Relaxed point defects in HgTe2Na4 (P4/mmm)

Each is one defect in a periodic cell, named by the atoms that it adds and removes. Nearby atoms may have rearranged, and its site needn't be the most stable one. Unless it was free, the lattice is the bulk crystal's, which may come from another functional.

One Te vacancy (Hg9Na36Te17), relaxed in r2SCAN+rVV10:
62
Lattice="-10.4933 5.2467 0 10.4933 -15.74 -7.3964 -15.74 -5.2467 7.3964" pbc="T T T"
Na -0.007 -13.09 -5.552
Na 5.265 -13.097 -5.55
Na -2.606 -10.489 -5.546
Na 2.622 -10.517 -5.493
Na -0.011 -7.866 -5.496
Te 0.002 -15.736 -3.706
Te -5.247 -10.493 -3.698
Te -0.002 -10.498 -3.69
Te -5.24 -5.249 -3.694
Te -0.006 -5.237 -3.69
Na -2.622 -15.716 -1.903
Na -10.483 -13.121 -1.901
Na -7.888 -10.498 -1.85
Na -2.632 -10.507 -1.865
Na -5.249 -7.877 -1.865
Na 0.001 -7.867 -1.854
Na -7.868 -5.249 -1.852
Na -2.622 -5.239 -1.856
Na -5.241 -2.619 -1.851
Na -7.867 0.012 -1.854
Na -7.871 -15.742 -1.837
Na -5.265 -13.136 -1.846
Na 0.007 -13.143 -1.845
Te -7.841 -18.344 0.005
Hg -5.087 -15.883 -0.001
Hg -15.585 -15.581 0.002
Hg -10.653 -15.597 0.001
Te -7.899 -13.136 -0.005
Hg -10.648 -10.652 -0.002
Hg -5.251 -10.508 -0.003
Te -13.119 -7.89 -0.002
Te -7.875 -7.885 -0.006
Te -2.626 -7.875 0
Hg -10.501 -5.254 -0.005
Hg -5.247 -5.247 0
Te -7.867 -2.618 0
Te -2.619 -2.608 0.006
Hg -10.486 0.007 0.005
Hg -5.242 0.015 0.003
Te -7.868 2.643 0.002
Na -7.869 -15.738 1.837
Na -7.895 -10.497 1.843
Na -15.762 -7.894 1.84
Na -10.483 -7.896 1.843
Na -10.48 -13.116 1.899
Na -13.112 -10.464 1.907
Na -13.119 -5.259 1.854
Na -7.872 -5.254 1.856
Na -15.746 -2.628 1.851
Na -10.494 -2.626 1.854
Na -5.245 -2.616 1.865
Na -13.119 0.002 1.852
Na -7.862 0.014 1.865
Te -10.484 -10.487 3.711
Te -15.749 -5.253 3.686
Te -10.488 -5.256 3.69
Te -15.747 0.002 3.694
Na -13.122 -5.276 5.489
Na -15.753 -2.624 5.498
Na -15.75 -7.844 5.553
Na -18.338 -5.243 5.554
Na -20.965 -2.599 5.556
